Relaxed crystal structures

Sn(BF4)2 (C2/m), relaxed in r2SCAN+rVV10:
{"group": "C2/m", "cell": {"a": 9.381, "b": 4.92, "c": 6.024, "beta": 113.25}, "sites": [["Sn", "2a", 0, 0, 0], ["B", "4i", 0.2057, 0, 0.6922], ["F", "4i", 0.1634, 0, 0.4424], ["F", "4i", 0.3686, 0, 0.8103], ["F", "8j", 0.1459, 0.2293, 0.7634]]}

SnGeF8 (C2/m), relaxed in r2SCAN+rVV10:
{"group": "C2/m", "cell": {"a": 9.48, "b": 5.582, "c": 4.705, "beta": 91.68}, "sites": [["Sn", "2a", 0, 0, 0], ["Ge", "2d", 0, 0.5, 0.5], ["F", "4i", 0.167, 0, 0.7966], ["F", "4i", 0.3509, 0, 0.2871], ["F", "8j", 0.0773, 0.2616, 0.2711]]}

PbSnF8 (C2/m), relaxed in r2SCAN+rVV10:
{"group": "C2/m", "cell": {"a": 8.309, "b": 6.517, "c": 4.822, "beta": 77.39}, "sites": [["Sn", "2a", 0, 0, 0], ["Pb", "2d", 0, 0.5, 0.5], ["F", "4i", 0.2174, 0, 0.7411], ["F", "4i", 0.3622, 0, 0.2182], ["F", "8j", 0.0762, 0.2103, 0.2384]]}

NiSnF8 (C2/m), relaxed in r2SCAN+rVV10:
{"group": "C2/m", "cell": {"a": 9.615, "b": 5.336, "c": 4.615, "beta": 90.88}, "sites": [["Sn", "2a", 0, 0, 0], ["Ni", "2d", 0, 0.5, 0.5], ["F", "4i", 0.1696, 0, 0.8083], ["F", "4i", 0.3642, 0, 0.2446], ["F", "8j", 0.0837, 0.2597, 0.292]]}

NiSnF8 (P-1), relaxed in r2SCAN+rVV10:
{"group": "P-1", "cell": {"a": 5.522, "b": 6.62, "c": 7.156, "alpha": 92.31, "beta": 68.24, "gamma": 90}, "sites": [["Sn", "2i", 0.1199, 0.7544, 0.2523], ["Ni", "2i", 0.8775, 0.2532, 0.2458], ["F", "2i", 0.1322, 0.0598, 0.2202], ["F", "2i", 0.1034, 0.4471, 0.2769], ["F", "2i", 0.0186, 0.2824, 0.9784], ["F", "2i", 0.7405, 0.2266, 0.5134], ["F", "2i", 0.681, 0.0678, 0.2096], ["F", "2i", 0.653, 0.4391, 0.2655], ["F", "2i", 0.7814, 0.7856, 0.4466], ["F", "2i", 0.4713, 0.7317, 0.0814]]}

AuSnF9 (P-3), relaxed in r2SCAN+rVV10:
{"group": "P-3", "cell": {"a": 4.958, "c": 13.078}, "sites": [["Sn", "2d", "1/3", "2/3", 0.1317], ["Au", "2d", "2/3", "1/3", 0.3316], ["F", "6g", 0.6911, 0.6629, 0.085], ["F", "6g", 0.3474, 0.3634, 0.25], ["F", "6g", 0.9598, 0.3023, 0.4135]]}

NiSnF8 (P-1), relaxed in r2SCAN+rVV10:
{"group": "P-1", "cell": {"a": 5.501, "b": 10.874, "c": 7.13, "alpha": 113.44, "beta": 68.57, "gamma": 104.06}, "sites": [["Sn", "1a", 0, 0, 0], ["Sn", "2i", 0.8437, 0.3306, 0.6637], ["Ni", "1b", 0, 0, 0.5], ["Ni", "2i", 0.8372, 0.3343, 0.1648], ["F", "2i", 0.225, 0.8778, 0.4111], ["F", "2i", 0.1449, 0.0304, 0.2494], ["F", "2i", 0.7813, 0.8719, 0.3861], ["F", "2i", 0.0575, 0.2051, 0.0786], ["F", "2i", 0.0943, 0.4643, 0.2617], ["F", "2i", 0.9862, 0.3563, 0.9086], ["F", "2i", 0.695, 0.3138, 0.4225], ["F", "2i", 0.6114, 0.2107, 0.0645], ["F", "2i", 0.6429, 0.4583, 0.2447], ["F", "2i", 0.6541, 0.0091, 0.1836], ["F", "2i", 0.4966, 0.3433, 0.8424], ["F", "2i", 0.1761, 0.3126, 0.4598]]}

NiSnF8 (Imm2), relaxed in r2SCAN+rVV10:
{"group": "Imm2", "cell": {"a": 6.129, "b": 6.615, "c": 5.851}, "sites": [["Sn", "2a", 0, 0, 0], ["Ni", "2b", 0, 0.5, 0.2037], ["F", "4d", 0, 0.3062, 0.9751], ["F", "4c", 0.2045, 0, 0.7096], ["F", "4c", 0.2417, 0, 0.1976], ["F", "4d", 0, 0.3088, 0.4009]]}

PdSnF8 (P-1), relaxed in r2SCAN+rVV10:
{"group": "P-1", "cell": {"a": 5.573, "b": 6.834, "c": 7.365, "alpha": 92.61, "beta": 66.12, "gamma": 89.61}, "sites": [["Sn", "2i", 0.1328, 0.7543, 0.2482], ["Pd", "2i", 0.8724, 0.2535, 0.2493], ["F", "2i", 0.1478, 0.0471, 0.2088], ["F", "2i", 0.1047, 0.4598, 0.2837], ["F", "2i", 0.0173, 0.288, 0.9654], ["F", "2i", 0.7201, 0.2227, 0.5337], ["F", "2i", 0.6671, 0.0577, 0.2114], ["F", "2i", 0.6269, 0.4498, 0.2816], ["F", "2i", 0.7959, 0.7964, 0.4527], ["F", "2i", 0.4804, 0.7213, 0.0604]]}
